Relaxed surfaces of MgZn4Te5 (I-4)

Miller indices refer to the conventional cell with roughly a = 9.7 Å, c = 6.2 Å. A slab's termination, or an adsorbate's site, needn't be the most stable one. Unless it was free, the lattice is the bulk crystal's, which may come from another functional.

A (312) slab (5 Mg, 25 Te and 20 Zn atoms), relaxed in r2SCAN+rVV10 with the first 10 atoms held:
50
Lattice="7.5329 0 0 2.4959 17.7605 0 0 0 23.2018" pbc="T T F"
Te 2.466 9.716 11.512
Mg 0 0 11.595
Te 7.512 2.767 11.605
Zn 4.992 3.565 11.578
Zn 2.488 7.074 11.601
Zn 7.546 10.679 11.58
Te 7.522 13.32 11.595
Zn 5.032 14.203 11.622
Te 5.105 16.839 11.574
Te 4.975 6.199 11.69
Te 5.041 6.207 6.951
Te 7.768 13.343 7.04
Te 5.087 17.092 7.042
Te 7.594 2.765 7.129
Te 2.623 9.804 7.089
Mg 5.375 14.467 7.716
Zn 0.325 0.289 7.781
Zn 5.327 3.794 7.797
Zn 2.883 7.33 7.778
Zn 7.93 10.894 7.796
Mg 6.21 7.065 9.314
Zn 3.704 10.64 9.334
Zn 8.731 14.145 9.345
Te 8.713 16.813 9.343
Zn 6.229 17.744 9.312
Zn 1.224 3.517 9.362
Te 1.299 6.16 9.44
Te 6.237 9.841 9.433
Te 3.729 2.636 9.458
Te 3.699 13.284 9.518
Te 3.707 2.609 13.685
Te 6.307 9.721 13.704
Zn 1.226 3.531 13.841
Te 1.219 6.193 13.761
Te 3.708 13.386 13.754
Zn 8.71 14.193 13.839
Te 8.716 16.843 13.85
Zn 6.214 17.725 13.84
Zn 6.245 7.073 13.887
Mg 3.682 10.611 13.883
Zn 0.39 0.229 15.415
Zn 2.809 7.385 15.419
Zn 7.854 10.887 15.397
Zn 5.378 14.482 15.378
Mg 5.374 3.822 15.473
Te 7.771 2.698 16.127
Te 7.596 13.365 16.069
Te 5.131 16.938 16.1
Te 5.094 6.444 16.157
Te 2.486 9.8 16.247

A (120) slab (5 Mg, 25 Te and 20 Zn atoms), relaxed in r2SCAN+rVV10:
50
Lattice="6.1598 0 0 0 21.739 0 0 0 23.1635" pbc="T T F"
Te 1.642 0.04 6.943
Te 1.431 12.917 7.03
Te 1.504 4.354 7.088
Te 1.538 8.67 7.081
Te 1.408 17.508 7.053
Mg 2.724 15.215 7.713
Zn 2.746 2.209 7.773
Zn 2.742 6.505 7.788
Zn 2.735 10.834 7.789
Zn 2.73 19.596 7.763
Mg 0.16 0.004 9.284
Zn 0.14 4.354 9.332
Te 4.801 6.539 9.342
Zn 0.136 8.729 9.299
Zn 0.165 13.005 9.327
Te 4.735 10.869 9.42
Zn 0.156 17.397 9.357
Te 4.689 19.498 9.443
Te 4.695 2.25 9.451
Te 4.827 15.203 9.456
Te 1.689 13.054 11.519
Zn 3.207 15.234 11.543
Zn 3.179 2.181 11.613
Te 1.551 4.274 11.599
Mg 3.186 6.522 11.582
Te 1.551 8.77 11.565
Zn 3.179 10.862 11.551
Te 1.645 17.391 11.582
Zn 3.207 19.549 11.62
Te 1.689 21.728 11.645
Te 4.735 2.175 13.743
Te 4.695 10.794 13.713
Te 4.689 15.285 13.721
Te 4.827 19.58 13.708
Zn 0.165 0.038 13.836
Te 4.801 6.505 13.822
Zn 0.14 8.689 13.832
Zn 0.156 17.385 13.806
Zn 0.136 4.315 13.865
Mg 0.16 13.04 13.88
Zn 2.735 2.21 15.375
Zn 2.742 6.539 15.375
Zn 2.746 10.834 15.39
Zn 2.73 15.186 15.4
Mg 2.724 19.567 15.451
Te 1.431 0.126 16.133
Te 1.538 4.373 16.082
Te 1.504 8.689 16.075
Te 1.408 17.274 16.111
Te 1.642 13.003 16.22

A (130) slab (8 Mg, 40 Te and 32 Zn atoms), relaxed in r2SCAN+rVV10 with the first 30 atoms held:
80
Lattice="12.3196 0 0 3.0799 15.3718 0 0 0 26.6174" pbc="T T F"
Te 7.774 12.627 11.085
Te 13.933 12.627 11.085
Zn 3.086 14.79 11.457
Zn 9.246 14.79 11.457
Te 4.62 1.537 11.772
Te 10.78 1.537 11.772
Zn 6.166 3.656 12.086
Zn 12.326 3.656 12.086
Te 4.694 5.819 12.458
Te 10.853 5.819 12.458
Zn 6.153 8 12.727
Zn 12.313 8 12.727
Te 4.546 10.074 12.979
Te 10.706 10.074 12.979
Mg 6.16 12.297 13.309
Mg 12.32 12.297 13.309
Te 4.546 14.521 13.638
Te 10.706 14.521 13.638
Zn 3.073 1.223 13.89
Zn 9.233 1.223 13.89
Te 1.614 3.404 14.159
Te 7.774 3.404 14.159
Zn 3.086 5.567 14.532
Zn 9.246 5.567 14.532
Te 1.54 7.686 14.846
Te 7.7 7.686 14.846
Zn 3.086 9.805 15.16
Zn 9.246 9.805 15.16
Te 7.774 11.968 15.532
Te 13.933 11.968 15.532
Te 4.079 2.145 7.234
Te 10.821 2.265 7.361
Mg 1.223 1.99 7.817
Te 4.548 6.495 7.787
Te 10.617 6.658 7.853
Zn 5.435 4.12 8.277
Zn 11.707 4.443 8.393
Te 4.459 10.675 8.509
Te 10.64 10.823 8.539
Zn 5.722 8.461 8.938
Zn 11.839 8.604 8.978
Te 10.668 15.089 9.224
Te 4.579 14.916 9.283
Zn 9.332 1.661 9.527
Zn 5.783 12.611 9.476
Zn 11.857 12.859 9.54
Zn 3.43 1.313 9.552
Te 7.558 3.797 9.816
Te 1.47 3.925 9.937
Mg 3.135 6.146 10.133
Mg 9.179 6.063 10.161
Te 7.671 8.357 10.614
Te 13.823 8.354 10.595
Zn 3.1 10.458 10.764
Zn 9.295 10.467 10.755
Zn 3.095 14.135 15.851
Zn 9.3 14.127 15.866
Te 4.597 0.859 16.006
Te 10.741 0.878 16.018
Mg 6.221 3.07 16.487
Mg 12.251 3.174 16.451
Te 4.567 5.309 16.673
Te 10.629 5.437 16.811
Zn 6.443 7.795 17.036
Zn 12.406 7.585 17.091
Zn 11.857 11.779 17.089
Zn 5.783 11.922 17.134
Te 4.574 9.634 17.328
Te 10.672 9.539 17.395
Zn 2.612 0.671 17.625
Zn 8.788 0.7 17.688
Te 4.447 13.846 18.101
Te 10.655 13.836 18.085
Zn 2.472 4.817 18.218
Zn 8.51 5.07 18.351
Te 1.388 2.602 18.758
Te 7.625 2.691 18.829
Mg 4.302 7.231 18.846
Te 1.574 6.976 19.264
Te 7.154 7.055 19.379

A (130) slab (8 Mg, 40 Te and 32 Zn atoms), relaxed in r2SCAN+rVV10:
80
Lattice="6.1598 0 0 0 30.7436 0 0 0 26.6174" pbc="T T F"
Te 4.396 2.298 7.348
Te 1.533 17.463 7.254
Te 1.617 21.834 7.743
Te 4.648 6.682 7.757
Zn 2.647 19.46 8.237
Zn 5.583 4.399 8.261
Te 4.587 10.864 8.477
Te 1.459 26.016 8.555
Zn 5.799 8.699 8.936
Zn 2.752 23.742 8.932
Te 4.535 15.139 9.032
Mg 6.156 1.492 9.183
Zn 0.102 17.156 9.317
Te 1.777 30.247 9.354
Zn 5.785 12.999 9.471
Zn 3.136 1.752 9.601
Zn 2.912 27.717 9.635
Te 1.47 3.924 9.947
Te 4.64 19.252 9.919
Mg 3.178 6.231 10.038
Mg 0.134 21.438 10.042
Te 1.595 8.406 10.6
Zn 3.16 10.619 10.641
Te 4.668 23.668 10.643
Zn 0.188 25.652 10.853
Te 1.718 12.743 10.991
Te 4.879 27.923 11.208
Zn 3.24 15.034 11.259
Zn 0.204 30.07 11.522
Te 1.552 16.974 11.652
Te 4.707 1.517 11.78
Zn 3.177 19.041 12.084
Zn 0.031 3.688 12.193
Te 4.719 5.857 12.382
Te 1.641 21.19 12.399
Zn 6.157 8.09 12.655
Zn 3.187 23.259 12.829
Te 4.63 10.167 12.889
Te 1.552 25.376 13.079
Mg 0.132 12.444 13.195
Mg 3.212 27.522 13.423
Te 4.632 14.591 13.539
Te 1.551 29.799 13.729
Zn 0.107 16.707 13.788
Zn 3.077 1.133 13.962
Te 1.639 3.366 14.235
Te 4.721 18.777 14.219
Zn 3.111 5.535 14.424
Zn 0.097 20.925 14.534
Te 1.627 7.706 14.837
Te 4.632 22.992 14.965
Zn 3.284 9.896 15.095
Te 1.799 12.044 15.409
Zn 0.161 24.933 15.358
Te 4.798 27.224 15.626
Zn 3.268 14.314 15.764
Te 4.675 0.817 16.018
Te 1.588 16.298 15.974
Zn 0.08 29.348 15.977
Mg 0.098 2.993 16.579
Mg 3.214 18.529 16.576
Te 4.55 5.299 16.67
Te 1.56 20.715 16.699
Zn 0.056 7.471 17.016
Zn 5.992 12.25 16.983
Zn 2.705 26.968 17.147
Te 4.857 9.72 17.263
Zn 3.182 22.81 17.301
Mg 3.076 7.731 17.434
Te 1.455 24.827 17.586
Zn 2.719 0.524 17.681
Zn 5.832 16.225 17.685
Te 4.539 13.95 18.062
Te 1.507 29.103 18.14
Zn 2.503 4.824 18.357
Zn 5.726 20.506 18.38
Te 1.568 2.541 18.86
Te 4.697 18.132 18.874
Te 1.316 6.925 19.269
Te 4.613 22.503 19.363

A (110) slab (4 Mg, 20 Te and 16 Zn atoms), relaxed in r2SCAN+rVV10 with the first 14 atoms held:
40
Lattice="7.5329 0 0 2.4959 11.2428 0 0 0 28.069" pbc="T T F"
Zn 1.267 3.95 11.999
Zn 6.281 9.571 11.999
Te 6.313 4.435 12.733
Te 3.794 10.056 12.733
Zn 4.997 2.232 13.368
Zn 2.479 7.853 13.368
Te 2.507 2.811 14.034
Te 7.522 8.432 14.034
Zn 1.282 0.567 14.701
Zn 6.296 6.189 14.701
Te 6.295 1.052 15.336
Te 3.776 6.673 15.336
Zn 2.483 4.495 16.07
Zn 7.497 10.116 16.07
Te 3.814 0.062 6.894
Te 4.857 4.021 8.171
Te 2.494 9.605 8.215
Zn 5.083 9.628 8.263
Zn 7.024 3.13 8.817
Zn 3.981 1.565 8.885
Zn 8.893 7.874 9.65
Te 6.312 7.947 9.902
Te 1.467 2.246 9.983
Mg 5.043 5.538 10.505
Mg 2.48 11.139 10.518
Te 4.922 0.628 11.261
Te 2.457 6.201 11.305
Te 7.522 5.126 16.792
Te 5.043 10.801 16.78
Mg 3.825 8.437 17.514
Mg 6.282 2.692 17.567
Te 3.541 3.162 18.107
Te 8.754 9.131 18.199
Zn 7.166 7.14 18.388
Zn 4.327 5.264 19.116
Zn 2.228 0.738 19.203
Te 7.458 1.771 19.845
Te 5.096 7.486 19.872
Zn 8.186 11.167 19.902
Te 6.033 11.023 21.13

A (312) slab (8 Mg, 40 Te and 32 Zn atoms), relaxed in r2SCAN+rVV10 with the first 22 atoms held:
80
Lattice="7.5329 0 0 2.4959 17.7605 0 0 0 29.7294" pbc="T T F"
Te 4.975 6.199 11.69
Te 3.725 2.615 13.688
Zn 1.272 3.578 13.756
Te 1.248 6.219 13.771
Zn 6.291 7.102 13.797
Te 6.364 9.738 13.75
Mg 3.755 10.659 13.771
Te 3.734 13.427 13.78
Zn 8.747 14.225 13.754
Zn 6.244 17.734 13.777
Te 8.73 16.858 13.866
Te 7.624 2.637 15.926
Mg 5.014 3.558 15.947
Zn 2.473 7.124 15.93
Te 7.48 13.275 15.863
Zn 5.027 14.237 15.932
Te 5.003 16.879 15.947
Zn 0.017 0.001 15.973
Te 4.993 6.326 15.956
Te 2.457 9.757 16.042
Zn 7.503 10.633 15.953
Te 1.206 6.174 18.039
Te 5.053 6.219 6.949
Te 7.776 13.34 7.023
Te 5.105 17.102 7.024
Te 7.611 2.776 7.113
Te 2.631 9.806 7.072
Mg 5.391 14.479 7.712
Zn 0.346 0.302 7.774
Zn 5.346 3.805 7.795
Zn 2.894 7.338 7.781
Zn 7.941 10.895 7.8
Zn 3.754 0.002 9.288
Zn 1.249 3.535 9.338
Mg 6.218 7.066 9.318
Zn 3.722 10.648 9.306
Zn 8.749 14.157 9.315
Te 8.733 16.826 9.34
Te 3.751 2.652 9.464
Te 1.314 6.176 9.456
Te 6.252 9.845 9.45
Te 3.714 13.29 9.517
Te 2.49 9.736 11.489
Te 5.124 16.845 11.542
Mg 0.007 0.001 11.61
Te 7.534 2.775 11.574
Zn 5.009 3.561 11.605
Zn 2.493 7.096 11.631
Zn 7.559 10.683 11.599
Te 7.541 13.334 11.564
Zn 5.036 14.203 11.63
Zn 3.746 0.026 18.09
Zn 1.238 3.528 18.116
Zn 6.285 7.148 18.083
Zn 3.788 10.66 18.126
Te 3.878 13.304 18.132
Mg 8.794 14.223 18.095
Te 3.733 2.665 18.247
Te 6.288 9.792 18.157
Te 8.771 16.997 18.159
Te 5.059 6.189 20.222
Te 4.963 16.834 20.203
Te 7.507 2.66 20.284
Te 2.473 9.852 20.275
Zn 5.001 3.544 20.44
Mg 2.431 7.076 20.408
Zn 7.481 10.668 20.394
Te 7.489 13.318 20.369
Zn 4.984 14.191 20.393
Zn 10.018 17.758 20.394
Zn 1.568 3.851 21.945
Zn 6.606 7.355 21.92
Zn 4.139 10.947 21.909
Zn 9.185 14.458 21.949
Mg 4.135 0.289 21.998
Te 6.354 9.828 22.612
Te 3.893 13.401 22.646
Te 3.846 2.907 22.704
Te 9.025 16.925 22.673
Te 1.237 6.264 22.773

A (120) slab (8 Mg, 40 Te and 32 Zn atoms), relaxed in r2SCAN+rVV10 with the first 24 atoms held:
80
Lattice="6.1598 0 0 0 21.739 0 0 0 29.6852" pbc="T T F"
Zn 3.073 2.185 11.614
Te 1.614 21.727 11.656
Zn 0.007 0.032 13.744
Te 4.546 10.796 13.744
Zn 6.153 17.38 13.724
Te 4.694 19.577 13.682
Te 4.62 2.174 13.756
Zn 0.007 4.316 13.767
Te 4.694 6.51 13.83
Zn 6.153 8.707 13.788
Mg 0 13.043 13.756
Te 4.546 15.291 13.767
Te 1.466 0.074 15.941
Zn 3.073 2.162 15.897
Te 1.614 4.359 15.856
Zn 3.086 6.554 15.918
Te 1.54 8.696 15.93
Zn 3.086 10.837 15.941
Te 1.466 17.317 15.918
Mg 3.08 19.565 15.93
Te 1.614 13.032 16.003
Zn 3.073 15.229 15.962
Te 4.694 10.881 18.03
Zn 6.153 8.684 18.071
Te 1.522 0.036 6.945
Te 1.318 12.913 7.007
Te 1.305 17.5 7.035
Te 1.404 4.351 7.067
Te 1.423 8.669 7.076
Mg 2.617 15.206 7.712
Zn 2.631 2.202 7.78
Zn 2.625 6.505 7.793
Zn 2.619 10.833 7.792
Zn 2.621 19.593 7.755
Zn 0.021 4.355 9.298
Zn 0.011 8.726 9.285
Zn 0.042 13.004 9.295
Zn 0.039 17.391 9.329
Mg 0.063 21.735 9.302
Te 4.678 6.536 9.359
Te 4.615 10.866 9.435
Te 4.577 19.494 9.44
Te 4.591 2.243 9.45
Te 4.707 15.2 9.48
Te 1.586 13.052 11.476
Te 1.451 4.272 11.552
Mg 3.058 6.531 11.612
Te 1.429 8.772 11.554
Zn 3.055 10.854 11.575
Zn 3.084 15.237 11.579
Te 1.525 17.384 11.555
Zn 3.08 19.528 11.614
Zn 6.135 0.016 18.11
Te 4.509 2.097 18.131
Mg 6.138 4.339 18.074
Te 4.531 6.597 18.133
Zn 0 13.081 18.071
Te 4.605 15.225 18.13
Zn 0.004 17.372 18.106
Te 4.666 19.556 18.21
Te 1.511 8.627 20.235
Te 1.497 13.114 20.245
Te 1.627 17.408 20.206
Te 1.535 0.003 20.25
Te 1.598 4.334 20.326
Zn 3.091 2.143 20.4
Zn 3.101 6.515 20.387
Mg 3.143 10.874 20.383
Zn 3.118 15.218 20.356
Zn 3.122 19.605 20.391
Zn 5.699 0.036 21.893
Zn 5.705 4.365 21.892
Zn 5.711 8.667 21.906
Zn 5.7 13.016 21.93
Mg 5.697 17.402 21.973
Te 4.502 2.2 22.609
Te 4.484 6.519 22.618
Te 4.385 15.108 22.65
Te 4.602 10.833 22.74
Te 4.398 19.696 22.678
